Relaxed structures from a DFT study of SiMe3(NMe2) adsorbed on fluorinated β-Ga2O3(010), with 2.9 terminal F and 8.7 bridging F per nm²

They can include metastable forms and reference structures, such as a clean host or a free molecule. Learned potentials proposed many of the starting structures, and made any amorphous part.

A slab (C5F32Ga48H15NO56Si), relaxed in r2SCAN+rVV10 with the first 48 atoms held:
158
Lattice="11.595 0 0 -2.9132 11.8541 0 0 0 31" pbc="T T F"
F 0.421 1.846 5.002
F 6.207 1.847 5.006
F 2.45 10.017 5.001
F 8.243 10.016 5
F 1.438 5.93 5.186
F 7.235 5.929 5.186
F 4.337 5.929 5.371
F 10.134 5.93 5.371
Ga 0.072 5.023 6.224
Ga 5.868 5.022 6.224
Ga 2.802 6.839 6.224
Ga 8.6 6.838 6.224
F 1.545 0.019 6.572
F 7.342 0.02 6.572
Ga 1.179 1.976 6.566
Ga 6.975 1.976 6.567
O 1.456 3.825 6.609
F 4.438 3.794 6.647
O 7.253 3.825 6.608
F 10.237 3.793 6.646
O 1.418 8.035 6.608
O 7.216 8.034 6.609
F -1.565 8.067 6.646
F 4.232 8.066 6.645
Ga 1.692 9.885 6.566
Ga 7.489 9.884 6.566
F 1.327 11.842 6.574
F 7.125 11.844 6.573
O 0.003 5.939 7.832
O 2.871 5.923 7.832
O 5.801 5.938 7.832
O 8.669 5.922 7.832
O 2.711 2.022 7.922
O 8.508 2.022 7.923
Ga 2.882 4.02 7.894
Ga 8.68 4.019 7.893
Ga -0.009 7.841 7.893
Ga 5.79 7.84 7.894
O 0.161 9.838 7.921
O 5.959 9.839 7.92
Ga 4.268 1.071 8.055
Ga 10.066 1.071 8.054
O 0.104 1.823 8.086
O 5.9 1.823 8.087
O 2.77 10.037 8.085
O 8.567 10.038 8.085
Ga -1.396 10.79 8.053
Ga 4.402 10.79 8.053
Ga 5.766 4.84 9.312
Ga -0.043 4.852 9.322
Ga 2.908 7.019 9.314
Ga 8.706 7.011 9.321
O 4.157 3.966 9.373
O 9.952 3.964 9.376
O -1.286 7.895 9.373
O 4.513 7.897 9.368
O 7.331 3.831 9.472
O 1.535 3.858 9.462
O 1.341 8.024 9.473
O 7.131 8.014 9.47
O 4.257 0.06 9.582
O 10.065 0.052 9.576
Ga 7.146 1.829 9.569
Ga 1.345 1.862 9.551
Ga 1.548 10.008 9.575
Ga 7.331 10.001 9.567
O -1.396 11.804 9.584
O 4.404 11.769 9.628
O 5.859 5.866 10.848
Ga 2.973 4.093 10.88
Ga 8.772 4.054 10.895
O 0.061 5.891 10.853
O 2.807 6.004 10.857
O 8.61 5.978 10.853
Ga -0.113 7.804 10.891
Ga 5.685 7.783 10.878
O 2.787 2.097 10.973
O 8.588 2.057 10.985
O 0.084 9.78 10.984
O 5.88 9.78 11.015
Ga 4.356 1.085 11.116
Ga 10.166 1.077 11.107
O 5.991 1.906 11.099
O 0.162 1.983 11.061
O 2.704 9.925 11.112
O 8.504 9.888 11.082
Ga -1.49 10.779 11.122
Ga 4.315 10.8 11.24
O 4.21 4.123 12.355
O 10.021 4.125 12.367
Ga 5.865 4.817 12.357
Ga 0.05 4.886 12.386
Ga 2.813 7.018 12.387
Ga 8.625 6.984 12.382
O -1.345 7.748 12.378
O 4.451 7.75 12.357
Ga 1.438 1.934 12.525
O 1.611 3.944 12.5
O 7.428 3.893 12.504
O 7.069 7.933 12.506
O 1.258 7.962 12.54
O 1.442 0.029 12.599
O 4.267 0.025 12.608
Ga 7.241 1.849 12.606
Ga 7.217 9.944 12.571
Ga 1.438 9.978 12.588
O 7.232 11.848 12.595
O 4.347 11.797 12.82
O 8.691 2.119 13.825
F -0.091 2.196 13.797
O 2.806 2.164 13.847
F 5.665 2.202 13.753
F 5.943 5.895 13.832
Ga 5.577 7.851 13.834
F 8.777 9.71 13.817
O -0.005 9.77 13.847
Ga 3.127 4.002 13.868
Ga 8.928 3.964 13.871
F 0.081 5.943 13.883
F 2.775 5.943 13.881
F 8.601 5.929 13.883
Ga -0.254 7.917 13.883
F 2.951 9.735 13.851
O 5.847 9.692 13.915
Ga 4.158 0.978 14.193
Ga 10.115 0.953 14.172
Ga -1.404 10.96 14.204
Ga 4.46 10.843 14.515
F 0.04 0.033 15.058
F 5.462 0.141 15.129
F 2.763 0.046 15.266
F 8.957 0.047 15.276
F 4.813 7.526 15.383
F 3.864 4.102 15.453
F 9.596 4.095 15.484
F -0.877 7.773 15.511
H 6.925 2.001 15.872
H 3.288 8.614 16.246
H 2.118 9.959 16.308
H 5.702 9.066 16.457
N 4.16 10.535 16.528
C 3.037 9.556 16.724
C 7.264 1.804 16.887
H 8.349 1.903 16.911
C 5.408 9.902 17.079
H 6.21 10.632 17.12
H 4.169 0.189 17.179
H 6.852 2.594 17.524
Si 6.67 0.195 17.594
H 2.904 9.377 17.794
C 4.855 0.236 18.02
H 5.204 9.525 18.08
H 4.68 1.183 18.539
H 1.677 11.292 18.717
C 4.629 11.798 19.23
H 5.717 11.826 19.165
H 4.338 10.88 19.744
H 7.233 0.778 19.866

A slab (C5F32Ga48H15NO56Si), relaxed in r2SCAN+rVV10 with the first 48 atoms held:
158
Lattice="11.595 0 0 -2.9132 11.8541 0 0 0 31" pbc="T T F"
F 0.421 1.846 5.002
F 6.207 1.847 5.006
F 2.45 10.017 5.001
F 8.243 10.016 5
F 1.438 5.93 5.186
F 7.235 5.929 5.186
F 4.337 5.929 5.371
F 10.134 5.93 5.371
Ga 0.072 5.023 6.224
Ga 5.868 5.022 6.224
Ga 2.802 6.839 6.224
Ga 8.6 6.838 6.224
F 1.545 0.019 6.572
F 7.342 0.02 6.572
Ga 1.179 1.976 6.566
Ga 6.975 1.976 6.567
O 1.456 3.825 6.609
F 4.438 3.794 6.647
O 7.253 3.825 6.608
F 10.237 3.793 6.646
O 1.418 8.035 6.608
O 7.216 8.034 6.609
F -1.565 8.067 6.646
F 4.232 8.066 6.645
Ga 1.692 9.885 6.566
Ga 7.489 9.884 6.566
F 1.327 11.842 6.574
F 7.125 11.844 6.573
O 0.003 5.939 7.832
O 2.871 5.923 7.832
O 5.801 5.938 7.832
O 8.669 5.922 7.832
O 2.711 2.022 7.922
O 8.508 2.022 7.923
Ga 2.882 4.02 7.894
Ga 8.68 4.019 7.893
Ga -0.009 7.841 7.893
Ga 5.79 7.84 7.894
O 0.161 9.838 7.921
O 5.959 9.839 7.92
Ga 4.268 1.071 8.055
Ga 10.066 1.071 8.054
O 0.104 1.823 8.086
O 5.9 1.823 8.087
O 2.77 10.037 8.085
O 8.567 10.038 8.085
Ga -1.396 10.79 8.053
Ga 4.402 10.79 8.053
Ga -0.044 4.848 9.319
Ga 5.766 4.853 9.32
Ga 2.911 7.015 9.322
Ga 8.704 7.024 9.306
O 4.157 3.977 9.373
O 9.955 3.956 9.373
O -1.282 7.894 9.37
O 4.519 7.888 9.398
O 7.329 3.84 9.471
O 1.537 3.859 9.465
O 1.339 8.016 9.465
O 7.127 8.012 9.476
O 4.257 0.064 9.585
O 10.062 0.053 9.58
Ga 7.141 1.839 9.568
Ga 1.342 1.858 9.557
Ga 1.542 10.01 9.563
Ga 7.321 9.995 9.559
O -1.399 11.8 9.586
O 4.405 11.778 9.616
O 8.615 5.974 10.828
Ga 2.968 4.094 10.875
Ga 8.777 4.057 10.89
O 0.071 5.874 10.855
O 5.857 5.876 10.865
O 2.829 6.018 10.88
Ga -0.093 7.789 10.88
Ga 5.67 7.787 10.94
O 2.778 2.094 10.976
O 8.583 2.071 10.984
O 0.082 9.78 10.977
O 5.869 9.768 10.999
Ga 4.351 1.093 11.123
Ga 10.158 1.083 11.114
O 5.98 1.927 11.088
O 0.161 1.977 11.069
O 2.704 9.899 11.079
O 8.497 9.881 11.073
Ga -1.496 10.773 11.122
Ga 4.303 10.792 11.206
O 4.211 4.09 12.335
Ga 8.636 7 12.335
O -1.335 7.75 12.345
O 10.021 4.124 12.376
Ga 5.847 4.824 12.364
Ga 0.054 4.882 12.394
Ga 2.839 7.042 12.41
Ga 1.433 1.915 12.543
O 1.601 3.916 12.515
O 7.414 3.906 12.509
O 4.501 7.718 12.517
O 1.254 7.944 12.527
O 7.078 7.918 12.538
Ga 7.213 9.951 12.547
O 1.441 0.016 12.604
O 4.27 0.02 12.607
Ga 7.227 1.869 12.597
Ga 1.412 9.973 12.556
O 7.227 11.851 12.597
O 4.337 11.823 12.752
F 2.906 9.753 13.738
O 8.681 2.114 13.825
F -0.108 2.158 13.823
F 5.662 2.208 13.751
Ga 3.134 3.956 13.842
F 8.587 5.933 13.818
O 5.831 9.725 13.829
F 8.784 9.705 13.786
O -0.013 9.753 13.845
O 2.831 2.127 13.862
Ga 8.908 3.954 13.864
F 0.073 5.946 13.897
F 2.759 5.892 13.853
F 5.804 5.869 13.873
Ga -0.278 7.914 13.871
Ga 5.705 7.878 13.999
Ga 4.207 0.932 14.226
Ga 10.074 0.914 14.201
Ga -1.397 10.955 14.213
Ga 4.412 10.878 14.408
F 5.577 0.144 15.132
F -2.888 11.841 15.071
H 3.008 8.093 15.224
F 2.797 0.019 15.269
F 8.875 0.043 15.295
F 3.894 4.15 15.418
F -1.102 7.763 15.417
F 9.399 4.183 15.528
H 7.795 6.453 15.719
H 7.801 8.782 15.757
N 6.03 7.623 16.002
F 4.215 10.112 15.993
H 6.327 5.496 16.05
H 2.433 6.688 16.154
C 2.911 7.665 16.22
C 6.87 6.404 16.286
H 6.378 9.722 16.282
C 6.911 8.786 16.387
H 2.256 8.351 16.764
Si 4.513 7.537 17.163
H 4.423 5.038 17.33
H 7.126 6.405 17.345
H 7.227 8.652 17.422
C 4.514 5.88 18.014
H 4.822 9.825 18.154
C 4.735 8.802 18.509
H 3.613 5.885 18.639
H 5.364 5.719 18.677
H 3.837 8.738 19.133
H 5.583 8.559 19.152

A slab (C5F32Ga48H15NO56Si), relaxed in r2SCAN+rVV10 with the first 48 atoms held:
158
Lattice="11.595 0 0 -2.9132 11.8541 0 0 0 31" pbc="T T F"
F 0.421 1.846 5.002
F 6.207 1.847 5.006
F 2.45 10.017 5.001
F 8.243 10.016 5
F 1.438 5.93 5.186
F 7.235 5.929 5.186
F 4.337 5.929 5.371
F 10.134 5.93 5.371
Ga 0.072 5.023 6.224
Ga 5.868 5.022 6.224
Ga 2.802 6.839 6.224
Ga 8.6 6.838 6.224
F 1.545 0.019 6.572
F 7.342 0.02 6.572
Ga 1.179 1.976 6.566
Ga 6.975 1.976 6.567
O 1.456 3.825 6.609
F 4.438 3.794 6.647
O 7.253 3.825 6.608
F 10.237 3.793 6.646
O 1.418 8.035 6.608
O 7.216 8.034 6.609
F -1.565 8.067 6.646
F 4.232 8.066 6.645
Ga 1.692 9.885 6.566
Ga 7.489 9.884 6.566
F 1.327 11.842 6.574
F 7.125 11.844 6.573
O 0.003 5.939 7.832
O 2.871 5.923 7.832
O 5.801 5.938 7.832
O 8.669 5.922 7.832
O 2.711 2.022 7.922
O 8.508 2.022 7.923
Ga 2.882 4.02 7.894
Ga 8.68 4.019 7.893
Ga -0.009 7.841 7.893
Ga 5.79 7.84 7.894
O 0.161 9.838 7.921
O 5.959 9.839 7.92
Ga 4.268 1.071 8.055
Ga 10.066 1.071 8.054
O 0.104 1.823 8.086
O 5.9 1.823 8.087
O 2.77 10.037 8.085
O 8.567 10.038 8.085
Ga -1.396 10.79 8.053
Ga 4.402 10.79 8.053
Ga -0.036 4.85 9.32
Ga 5.764 4.842 9.315
Ga 2.906 7.02 9.314
Ga 8.714 7.008 9.322
O 4.159 3.963 9.364
O 9.957 3.966 9.372
O -1.28 7.897 9.377
O 4.514 7.895 9.373
O 1.54 3.846 9.469
O 7.33 3.837 9.475
O 1.341 8.03 9.474
O 7.137 8.005 9.462
O 4.266 0.09 9.629
O 10.068 0.056 9.585
Ga 1.341 1.858 9.567
Ga 7.125 1.851 9.575
Ga 1.526 10.031 9.569
Ga 7.328 9.999 9.551
O -1.393 11.807 9.576
O 4.415 11.799 9.581
Ga 2.985 4.075 10.87
Ga 8.785 4.057 10.891
O 0.063 5.882 10.852
O 5.869 5.859 10.856
O 2.813 5.994 10.851
O 8.613 5.971 10.854
Ga -0.1 7.805 10.895
Ga 5.698 7.769 10.881
O 2.791 2.076 11.018
O 8.589 2.08 10.984
O 0.086 9.801 10.989
O 5.884 9.765 10.975
Ga 10.161 1.082 11.124
O 5.971 1.93 11.112
O 0.168 1.973 11.082
O 8.511 9.881 11.062
O 2.68 9.96 11.099
Ga -1.491 10.784 11.108
Ga 4.316 10.779 11.118
Ga 4.358 1.06 11.239
O 4.234 4.097 12.327
O 10.02 4.109 12.375
Ga 5.865 4.846 12.387
Ga 0.052 4.87 12.379
Ga 2.809 7.029 12.369
Ga 8.623 6.978 12.386
O -1.345 7.735 12.372
O 4.46 7.733 12.358
O 1.613 3.928 12.5
O 7.417 3.898 12.542
O 7.064 7.924 12.495
O 1.252 7.962 12.512
Ga 7.232 9.929 12.525
O 1.442 0.015 12.597
Ga 1.451 1.92 12.572
Ga 7.234 1.882 12.591
Ga 1.437 10.013 12.608
O 4.41 11.838 12.611
O 7.233 11.832 12.602
O 4.319 0.068 12.826
F 3.012 9.674 13.746
O 8.678 2.092 13.849
F -0.106 2.15 13.819
Ga 3.134 3.999 13.819
F 2.739 5.939 13.848
O -0.019 9.741 13.822
F 8.761 9.659 13.803
F 5.719 2.117 13.852
O 2.808 2.175 13.934
Ga 8.932 3.944 13.882
F 0.077 5.923 13.88
F 5.927 5.938 13.865
F 8.602 5.92 13.883
Ga -0.244 7.891 13.871
Ga 5.546 7.865 13.867
O 5.867 9.7 13.851
Ga 10.073 0.9 14.209
Ga -1.451 10.902 14.168
Ga 4.518 10.893 14.204
Ga 4.205 1.026 14.512
F 8.631 11.828 15.062
F 4.13 4.309 15.241
F 3.236 11.732 15.153
F -0.305 11.799 15.291
F 5.919 11.816 15.278
F 4.792 7.756 15.445
F 9.571 4.089 15.504
F -0.86 7.762 15.505
H 1.354 9.876 15.754
H 5.633 3.014 16.203
N 4.426 1.302 16.526
H 6.555 1.527 16.524
H 3.363 3.138 16.605
H 2.884 9.743 16.635
C 1.821 9.961 16.732
H 2.336 1.692 16.784
C 5.674 2.1 16.79
C 3.288 2.146 17.035
H 1.379 9.182 17.362
H -1.024 11.33 17.649
Si 1.469 11.573 17.583
H 5.711 2.367 17.845
H 3.375 2.236 18.12
C -0.215 11.419 18.374
H 6.658 0.06 18.564
H -0.194 10.489 18.95
C 2.723 11.834 18.938
H 2.452 0.37 19.067
H 5.43 0.849 19.566
H 2.678 10.95 19.581
